Relaxed point defects in Rb2Te2S (Cc)

Each is one defect in a periodic cell, named by the atoms that it adds and removes. Nearby atoms may have rearranged, and its site needn't be the most stable one. Unless it was free, the lattice is the bulk crystal's, which may come from another functional.

One interstitial H atom (HRb20S10Te20, charge +1), loosely relaxed in r2SCAN+rVV10:
51
Lattice="0 -11.0371 0 -8.2274 0 8.0473 -12.1567 -5.5186 -8.074" pbc="T T T"
Rb -12.093 -11.801 -6.576
Te -12.534 -7.953 -5.478
Te -8.872 -13.539 -5.217
Rb -12.626 -15.492 -5.084
Rb -8.341 -9.903 -4.99
Te -6.345 -12.843 -4.098
S -14.311 -7.359 -3.938
S -6.123 -7.416 -3.934
Te -10.342 -7.121 -3.878
Te -14.413 -12.642 -3.834
S -10.536 -12.753 -3.582
Rb -16.375 -15.669 -2.629
Rb -4.032 -10.286 -2.623
Rb -12.253 -10.038 -2.555
Rb -7.892 -4.871 -2.532
Te -12.249 -13.945 -1.714
Te -8.44 -8.594 -1.465
Te -16.61 -8.58 -1.446
Te -4.383 -3.073 -1.427
Rb -8.231 -12.167 -1.002
Rb -16.6 -12.14 -0.955
Rb -4.266 -6.658 -0.974
Rb -12.384 -6.626 -0.955
S -14.275 -14.821 -0.111
S -18.405 -9.197 0.055
S -10.222 -9.152 0.066
S -2.182 -9.224 0.051
Te -2.198 -3.878 0.146
Te -10.29 -3.822 0.114
S -6.17 -3.681 0.078
Te -18.581 -14.9 0.221
Te -14.44 -9.388 0.218
Te -6.252 -9.396 0.166
H -14.206 -13.931 0.915
Rb -11.91 -11.727 1.383
Rb -4 -0.851 1.447
Rb -16.255 -6.354 1.462
Rb -8.033 -6.359 1.45
Te -12.579 -7.984 2.571
Te -4.418 -7.968 2.577
Te -8.502 -2.444 2.587
Rb -4.336 -4.399 3.042
Rb -8.357 -9.922 3.062
Rb -12.288 -4.43 3.111
S -6.202 -7.41 4.122
S -10.286 -1.834 4.113
Te -10.362 -7.22 4.208
Te -6.315 -1.679 4.212
Rb -8.09 -4.71 5.462
Te -8.611 -8.59 6.622
Rb -8.449 -1.11 7.075

One interstitial H atom (HRb20S10Te20, charge -1), loosely relaxed in r2SCAN+rVV10:
51
Lattice="0 -11.0371 0 -8.2274 0 8.0473 -12.1567 -5.5186 -8.074" pbc="T T T"
Rb -12.001 -11.853 -6.662
Te -12.536 -8.01 -5.483
Rb -12.351 -15.461 -5.079
Rb -8.228 -9.932 -4.967
S -10.182 -12.187 -3.962
S -14.329 -7.401 -3.971
Te -14.357 -12.742 -3.906
S -6.123 -7.438 -3.893
Te -10.363 -7.223 -3.824
Te -6.261 -12.787 -3.74
H -10.949 -13.057 -3.214
Rb -4.005 -10.25 -2.612
Rb -12.277 -10.132 -2.535
Rb -8.041 -4.782 -2.546
Rb -16.01 -15.768 -2.444
Te -12.463 -14.174 -1.695
Te -16.638 -8.624 -1.481
Te -4.411 -3.122 -1.457
Te -8.548 -8.63 -1.394
Rb -16.437 -12.224 -0.966
Rb -8.494 -12.189 -0.961
Rb -4.263 -6.707 -0.919
Rb -12.48 -6.633 -0.949
S -18.418 -9.239 0.035
Te -18.512 -14.971 0.073
S -2.163 -9.325 0.074
S -10.328 -9.238 0.124
S -6.177 -3.749 0.077
Te -14.461 -9.391 0.189
Te -6.33 -9.447 0.177
Te -10.4 -3.96 0.152
Te -2.197 -3.927 0.194
S -14.794 -14.709 0.773
Rb -12.356 -12.115 1.349
Rb -4.019 -0.871 1.443
Rb -16.34 -6.511 1.512
Rb -8.052 -6.344 1.462
Te -16.381 -13.775 2.402
Te -12.592 -8.008 2.58
Te -8.566 -2.511 2.557
Te -4.468 -8.029 2.661
Rb -8.447 -9.979 3.066
Rb -12.485 -4.465 3.102
Rb -4.333 -4.454 3.057
S -10.333 -1.868 4.082
S -6.245 -7.36 4.169
Te -10.4 -7.209 4.196
Te -6.33 -1.681 4.194
Rb -8.133 -4.72 5.463
Te -8.596 -8.658 6.633
Rb -8.465 -1.181 7.06

One interstitial H atom (HRb20S10Te20, atomic moments summing to 0.6 μB), relaxed in r2SCAN+rVV10:
51
Lattice="0 -11.0371 0 -8.2274 0 8.0473 -12.1567 -5.5186 -8.074" pbc="T T T"
Rb -11.904 -11.792 -6.504
Te -8.507 -13.543 -5.504
Te -12.521 -7.947 -5.5
Rb -12.488 -15.447 -5.067
Rb -8.322 -9.905 -4.972
S -14.302 -7.352 -3.97
Te -6.29 -12.716 -3.936
Te -14.371 -12.638 -3.922
S -6.139 -7.379 -3.935
Te -10.337 -7.123 -3.873
S -10.5 -12.859 -3.417
Rb -16.255 -15.698 -2.643
Rb -4.023 -10.22 -2.606
Rb -8.017 -4.693 -2.591
Rb -12.221 -10.043 -2.545
Te -12.112 -13.845 -1.781
Te -16.608 -8.592 -1.453
Te -4.352 -3.076 -1.465
Te -8.469 -8.561 -1.429
Rb -16.449 -12.187 -0.995
Rb -12.407 -6.587 -0.978
Rb -4.284 -6.638 -0.98
Rb -8.276 -12.138 -0.932
S -18.399 -9.209 0.049
S -14.3 -4.047 -0.014
S -6.142 -3.674 0.046
S -2.18 -9.265 0.077
S -10.253 -9.151 0.091
Te -2.166 -3.908 0.149
Te -18.537 -14.893 0.175
Te -14.439 -9.374 0.21
Te -6.272 -9.369 0.184
Te -10.298 -3.819 0.162
H -14.952 -14.322 0.91
Rb -12.055 -11.822 1.4
Rb -4.014 -0.862 1.431
Rb -16.277 -6.378 1.46
Rb -8.018 -6.311 1.454
Te -4.42 -7.953 2.573
Te -12.588 -7.947 2.57
Te -8.522 -2.44 2.591
Rb -12.464 -4.403 3.019
Rb -4.319 -4.387 3.034
Rb -8.373 -9.896 3.101
S -6.191 -7.367 4.126
S -10.303 -1.831 4.116
Te -10.385 -7.149 4.183
Te -6.314 -1.667 4.222
Rb -8.079 -4.716 5.467
Te -8.605 -8.56 6.677
Rb -8.445 -1.112 7.073
